Relaxed surfaces of IrCuB (Fdd2)

Miller indices refer to the conventional cell with roughly a = 8.7 Å, b = 10.0 Å, c = 6.5 Å. A slab's termination, or an adsorbate's site, needn't be the most stable one. Unless it was free, the lattice is the bulk crystal's, which may come from another functional.

A (010) slab (8 B, 8 Cu and 8 Ir atoms), relaxed in r2SCAN:
24
Lattice="5.4233 0 0 -1.5201 5.2059 0 0 0 23.9048" pbc="T T F"
B -0.117 4.477 7.613
Ir 4.508 2.765 8.218
Cu 1.626 3.627 8.244
Cu 2.47 0.88 8.331
Ir 5.211 0.184 8.399
B 0.688 1.82 9.194
B 3.398 3.733 9.639
Ir 2.087 2.487 10.602
Cu 2.006 5.191 10.588
Ir -0.638 2.441 10.86
Cu -0.669 5.195 10.856
B 0.689 3.71 11.739
B 3.368 1.701 12.166
Ir 2.522 0.072 13.045
Cu 5.175 0.814 13.049
Ir 1.802 2.7 13.303
Cu 4.421 3.381 13.317
B 2.631 4.308 14.266
B 1.554 1.171 14.711
Ir -1.284 5.054 15.506
Cu 0.152 2.617 15.574
Cu 3.026 2.577 15.661
Ir 1.391 5.103 15.687
B 4.331 1.143 16.292

A (010) slab with S added as an adsorbate (8 B, 8 Cu, 8 Ir and 1 S atoms), relaxed in r2SCAN with the first 17 atoms held:
25
Lattice="5.4233 0 0 -1.5201 5.2059 0 0 0 23.9048" pbc="T T F"
B -0.117 4.477 6.363
Ir 4.508 2.765 6.968
Cu 1.626 3.627 6.994
Ir 5.211 0.184 7.149
Cu 2.47 0.88 7.081
B 0.688 1.82 7.944
B 3.398 3.733 8.389
Cu 2.006 5.191 9.338
Ir 2.087 2.487 9.352
Ir -0.638 2.441 9.61
Cu -0.669 5.195 9.606
B 0.689 3.71 10.489
B 3.368 1.701 10.916
Ir 2.522 0.072 11.795
Cu 5.175 0.814 11.799
Ir 1.802 2.7 12.053
Cu 4.421 3.381 12.067
B 2.589 4.349 13.018
B 1.479 1.144 13.414
Cu 0.216 2.657 14.328
Ir -1.34 5.06 14.279
Ir 1.339 5.142 14.446
Cu 2.778 2.638 14.479
B 4.308 1.087 15.292
S 4.269 2.663 16.187

A (010) slab with S added as an adsorbate (8 B, 8 Cu, 8 Ir and 1 S atoms), relaxed in r2SCAN with the first 17 atoms held:
25
Lattice="5.4233 0 0 -1.5201 5.2059 0 0 0 23.9048" pbc="T T F"
B -0.117 4.477 6.363
Ir 4.508 2.765 6.968
Cu 1.626 3.627 6.994
Ir 5.211 0.184 7.149
Cu 2.47 0.88 7.081
B 0.688 1.82 7.944
B 3.398 3.733 8.389
Cu 2.006 5.191 9.338
Ir 2.087 2.487 9.352
Ir -0.638 2.441 9.61
Cu -0.669 5.195 9.606
B 0.689 3.71 10.489
B 3.368 1.701 10.916
Ir 2.522 0.072 11.795
Cu 5.175 0.814 11.799
Ir 1.802 2.7 12.053
Cu 4.421 3.381 12.067
B 2.545 4.354 13.025
B 1.428 1.096 13.332
Cu 2.996 2.608 14.378
Ir -1.404 5.074 14.356
Cu 0.257 2.561 14.474
Ir 1.273 5.185 14.542
B 4.252 1.178 15.113
S -0.05 4.118 16.065

A (010) slab (8 B, 8 Cu and 8 Ir atoms), relaxed in HSE06+D4 with the first 17 atoms held:
24
Lattice="5.4233 0 0 -1.5201 5.2059 0 0 0 23.9048" pbc="T T F"
B -0.117 4.477 6.363
Ir 4.508 2.765 6.968
Cu 1.626 3.627 6.994
Ir 5.211 0.184 7.149
Cu 2.47 0.88 7.081
B 0.688 1.82 7.944
B 3.398 3.733 8.389
Cu 2.006 5.191 9.338
Ir 2.087 2.487 9.352
Ir -0.638 2.441 9.61
Cu -0.669 5.195 9.606
B 0.689 3.71 10.489
B 3.368 1.701 10.916
Ir 2.522 0.072 11.795
Cu 5.175 0.814 11.799
Ir 1.802 2.7 12.053
Cu 4.421 3.381 12.067
B 2.627 4.291 13.002
B 1.554 1.151 13.425
Ir -1.28 5.044 14.213
Cu 0.174 2.606 14.304
Cu 3.029 2.557 14.398
Ir 1.397 5.093 14.395
B 4.341 1.104 14.999

A (010) slab with S added as an adsorbate (8 B, 8 Cu, 8 Ir and 1 S atoms), relaxed in HSE06+D4 with the first 17 atoms held:
25
Lattice="5.4233 0 0 -1.5201 5.2059 0 0 0 23.9048" pbc="T T F"
B -0.117 4.477 6.363
Ir 4.508 2.765 6.968
Cu 1.626 3.627 6.994
Ir 5.211 0.184 7.149
Cu 2.47 0.88 7.081
B 0.688 1.82 7.944
B 3.398 3.733 8.389
Cu 2.006 5.191 9.338
Ir 2.087 2.487 9.352
Ir -0.638 2.441 9.61
Cu -0.669 5.195 9.606
B 0.689 3.71 10.489
B 3.368 1.701 10.916
Ir 2.522 0.072 11.795
Cu 5.175 0.814 11.799
Ir 1.802 2.7 12.053
Cu 4.421 3.381 12.067
B 2.575 4.343 13.007
B 1.478 1.128 13.375
Ir -1.336 5.05 14.235
Cu 0.235 2.657 14.277
Cu 2.804 2.627 14.438
Ir 1.346 5.158 14.412
B 4.337 1.098 15.227
S 4.295 2.669 16.124
